Relaxed surfaces of NdRuBr (C2/m)

Miller indices refer to the conventional cell with roughly a = 7.3 Å, b = 4.1 Å, c = 11.0 Å, beta = 90.5°. A slab's termination, or an adsorbate's site, needn't be the most stable one. Unless it was free, the lattice is the bulk crystal's, which may come from another functional.

A (001) slab (2 Br, 2 Nd and 2 Ru atoms), relaxed in r2SCAN+rVV10:
6
Lattice="4.101 0 0 -1.9597 3.6025 0 0 0 23.5439" pbc="T T F"
Br 0.148 2.349 7.759
Nd -1.922 3.58 9.659
Ru 2.159 1.154 11.597
Ru -0.018 2.448 11.947
Nd 4.063 0.023 13.885
Br 1.993 1.253 15.785
